Relaxed surfaces of CaPdF4 (I4/mcm)

Miller indices refer to the conventional cell with roughly a = 5.5 Å, c = 10.6 Å. A slab's termination, or an adsorbate's site, needn't be the most stable one. Unless it was free, the lattice is the bulk crystal's, which may come from another functional.

A (100) slab (8 Ca, 32 F and 8 Pd atoms), relaxed in r2SCAN:
48
Lattice="5.5293 0 0 0 10.528 0 0 0 25.2668" pbc="T T F"
F 1.46 1.358 7.552
F 4.069 3.906 7.552
F 4.069 6.622 7.552
F 1.46 9.17 7.552
Pd 2.586 0 8.406
Pd 2.943 5.264 8.406
Ca 0 2.632 8.604
Ca 0 7.896 8.604
F 3.69 1.419 9.332
F 1.84 3.845 9.332
F 1.84 6.683 9.332
F 3.69 9.109 9.332
F 0.966 1.445 10.354
F 4.563 3.819 10.354
F 4.563 6.709 10.354
F 0.966 9.083 10.354
Ca 2.765 2.632 11.213
Ca 2.765 7.896 11.213
Pd 5.497 0 11.282
Pd 0.032 5.264 11.282
F 4.51 1.437 12.222
F 1.02 3.827 12.222
F 1.02 6.701 12.222
F 4.51 9.091 12.222
F 1.745 1.437 13.045
F 3.784 3.827 13.045
F 3.784 6.701 13.045
F 1.745 9.091 13.045
Pd 2.733 0 13.984
Pd 2.797 5.264 13.984
Ca 0 2.632 14.054
Ca 0 7.896 14.054
F 3.731 1.445 14.913
F 1.799 3.819 14.913
F 1.799 6.709 14.913
F 3.731 9.083 14.913
F 0.925 1.419 15.935
F 4.604 3.845 15.935
F 4.604 6.683 15.935
F 0.925 9.109 15.935
Ca 2.765 2.632 16.663
Ca 2.765 7.896 16.663
Pd 5.351 0 16.861
Pd 0.179 5.264 16.861
F 4.225 1.358 17.715
F 1.304 3.906 17.715
F 1.304 6.622 17.715
F 4.225 9.17 17.715

A (001) slab (4 Ca, 16 F and 4 Pd atoms), relaxed in r2SCAN:
24
Lattice="5.5293 0 0 0 5.5293 0 0 0 25.548" pbc="T T F"
Pd 0 2.765 8.598
F 1.386 1.378 8.768
F 4.152 1.388 8.755
F 1.377 4.142 8.755
F 4.143 4.151 8.768
Ca 0 0 10.092
Ca 2.765 2.765 10.092
F 3.736 0.972 11.322
F 1.793 4.558 11.322
F 0.978 1.786 11.354
F 4.551 3.743 11.354
Pd 2.765 0 12.762
Pd 0 2.765 12.786
F 3.743 0.978 14.194
F 0.972 1.793 14.226
F 4.558 3.736 14.226
F 1.786 4.551 14.194
Ca 0 0 15.456
Ca 2.765 2.765 15.456
F 1.388 1.377 16.793
F 4.151 1.386 16.78
F 1.378 4.143 16.78
F 4.142 4.152 16.793
Pd 2.765 0 16.95
